Relaxed point defects in NaZr6C2 (R-3m)

Each is one defect in a periodic cell, named by the atoms that it adds and removes. Nearby atoms may have rearranged, and its site needn't be the most stable one. Unless it was free, the lattice is the bulk crystal's, which may come from another functional.

One interstitial He atom (C16HeNa8Zr48, net moment 2.9 μB), relaxed in r2SCAN with the lattice free:
73
Lattice="-3.3251 -5.7593 0 -0.0006 11.5189 -0.0008 -0.006 19.201 -38.5209" pbc="T T T"
Na -1.664 25.912 -36.88
Na -3.267 17.309 -36.706
Na -1.663 20.087 -36.697
Na -0.063 28.83 -36.699
Zr -3.322 13.44 -33.654
Zr -1.664 16.312 -33.655
Zr -1.664 22.076 -33.655
Zr -0.005 24.958 -33.656
C -3.325 15.357 -32.434
C -1.664 18.237 -32.437
C -3.328 21.116 -32.435
C -1.664 23.997 -32.435
Zr -3.327 11.518 -31.158
Zr -1.664 14.397 -31.153
Zr -3.326 17.277 -31.158
Zr -1.664 20.156 -31.158
Zr -3.326 9.598 -28.274
Zr -1.663 12.477 -28.274
Zr -3.326 15.357 -28.275
Zr -1.664 18.237 -28.275
C -3.326 11.518 -27.02
C -1.664 14.397 -27.02
C -3.326 17.277 -27.021
C -1.664 20.156 -27.021
Zr -3.326 7.678 -25.747
Zr -1.663 10.558 -25.747
Zr -3.327 13.437 -25.748
Zr -1.664 16.317 -25.748
Zr -1.666 8.64 -23.012
Zr -3.329 11.52 -23.013
Zr -0.003 11.519 -23.012
Zr -1.666 14.4 -23.013
Zr -1.668 10.562 -20.534
Zr -0.005 13.441 -20.533
Zr -1.668 16.321 -20.533
Zr -0.006 19.201 -20.533
Zr -1.67 8.643 -17.988
Zr -0.008 11.523 -17.987
Zr -1.67 14.403 -17.986
Zr -0.008 17.283 -17.987
Zr -1.673 10.564 -15.507
Zr -0.01 13.444 -15.507
Zr -1.673 16.323 -15.508
Zr -0.011 19.203 -15.508
Zr -1.676 8.645 -12.772
Zr -0.013 11.525 -12.772
Zr -1.676 14.404 -12.773
Zr -0.014 17.284 -12.773
C -1.676 4.806 -11.499
C -0.014 7.685 -11.499
C -1.676 10.565 -11.5
C -0.014 13.444 -11.5
Zr -1.676 6.725 -10.245
Zr -0.014 9.605 -10.245
Zr -1.677 12.485 -10.246
Zr -0.014 15.364 -10.246
Zr -1.676 4.806 -7.362
Zr -0.014 7.685 -7.362
Zr -1.676 10.565 -7.367
Zr -0.013 13.444 -7.362
C -1.676 0.965 -6.085
C -0.012 3.846 -6.086
C -1.676 6.725 -6.083
C -0.014 9.606 -6.086
Zr -1.676 2.886 -4.865
Zr -0.009 5.763 -4.864
Zr -1.676 8.65 -4.866
Zr -0.018 11.522 -4.865
Na -3.277 -3.87 -1.821
Na -1.678 4.873 -1.815
Na -0.074 7.652 -1.823
Na -1.68 -0.956 -1.64
He -1.685 2.849 0
